Relaxed crystal structures

Ta2Bi (P4/nmm), relaxed in r2SCAN:
{"group": "P4/nmm", "origin": 2, "cell": {"a": 3.481, "c": 11.383}, "sites": [["Ta", "2c", 0.25, 0.25, 0.0696], ["Ta", "2c", 0.25, 0.25, 0.8038], ["Bi", "2c", 0.25, 0.25, 0.3488]]}

Ta2Pb (P4/nmm), relaxed in r2SCAN:
{"group": "P4/nmm", "origin": 2, "cell": {"a": 3.358, "c": 11.992}, "sites": [["Ta", "2c", 0.25, 0.25, 0.0669], ["Ta", "2c", 0.25, 0.25, 0.8049], ["Pb", "2c", 0.25, 0.25, 0.3642]]}

Ta2Sb (P4/nmm), relaxed in r2SCAN:
{"group": "P4/nmm", "origin": 2, "cell": {"a": 3.46, "c": 10.815}, "sites": [["Ta", "2c", 0.25, 0.25, 0.073], ["Ta", "2c", 0.25, 0.25, 0.7865], ["Sb", "2c", 0.25, 0.25, 0.3533]]}

Ta4HgBi2 (I4/mmm), relaxed in r2SCAN:
{"group": "I4/mmm", "cell": {"a": 3.475, "c": 27.587}, "sites": [["Hg", "2a", 0, 0, 0], ["Bi", "4e", 0, 0, 0.3945], ["Ta", "4e", 0, 0, 0.1689], ["Ta", "4e", 0, 0, 0.2787]]}

TaAgAu (P4/nmm), relaxed in r2SCAN:
{"group": "P4/nmm", "origin": 2, "cell": {"a": 3.396, "c": 9.128}, "sites": [["Ta", "2c", 0.25, 0.25, 0.0846], ["Au", "2c", 0.25, 0.25, 0.7511], ["Ag", "2c", 0.25, 0.25, 0.4187]]}

Ta3Ag2Au2 (I4/mmm), relaxed in r2SCAN:
{"group": "I4/mmm", "cell": {"a": 3.366, "c": 21.623}, "sites": [["Ta", "2a", 0, 0, 0], ["Ta", "4e", 0, 0, 0.4289], ["Au", "4e", 0, 0, 0.1426], ["Ag", "4e", 0, 0, 0.2848]]}

Ta3Au4 (I4/mmm), relaxed in r2SCAN:
{"group": "I4/mmm", "cell": {"a": 3.414, "c": 21.104}, "sites": [["Ta", "2a", 0, 0, 0], ["Ta", "4e", 0, 0, 0.4279], ["Au", "4e", 0, 0, 0.1428], ["Au", "4e", 0, 0, 0.2861]]}

Ta3Au4 (I4/mmm), relaxed in PBEsol:
{"group": "I4/mmm", "cell": {"a": 3.391, "c": 20.933}, "sites": [["Ta", "2a", 0, 0, 0], ["Ta", "4e", 0, 0, 0.4277], ["Au", "4e", 0, 0, 0.1433], ["Au", "4e", 0, 0, 0.2857]]}

Ta3W2Au4 (I4/mmm), relaxed in r2SCAN:
{"group": "I4/mmm", "cell": {"a": 3.321, "c": 28.027}, "sites": [["Ta", "2a", 0, 0, 0], ["W", "4e", 0, 0, 0.4425], ["Ta", "4e", 0, 0, 0.1097], ["Au", "4e", 0, 0, 0.3346], ["Au", "4e", 0, 0, 0.2217]]}

Ta3Au4 (P4/nmm), relaxed in r2SCAN:
{"group": "P4/nmm", "origin": 2, "cell": {"a": 3.399, "c": 21.289}, "sites": [["Au", "2c", 0.25, 0.25, 0.0362], ["Ta", "2c", 0.25, 0.25, 0.8938], ["Ta", "2c", 0.25, 0.25, 0.1794], ["Ta", "2c", 0.25, 0.25, 0.7485], ["Au", "2c", 0.25, 0.25, 0.3217], ["Au", "2c", 0.25, 0.25, 0.6067], ["Au", "2c", 0.25, 0.25, 0.4646]]}

Ta3Au4 (I4/mmm), relaxed in r2SCAN:
{"group": "I4/mmm", "cell": {"a": 2.907, "c": 28.756}, "sites": [["Ta", "2a", 0, 0, 0], ["Au", "4e", 0, 0, 0.4284], ["Ta", "4e", 0, 0, 0.1431], ["Au", "4e", 0, 0, 0.2879]]}
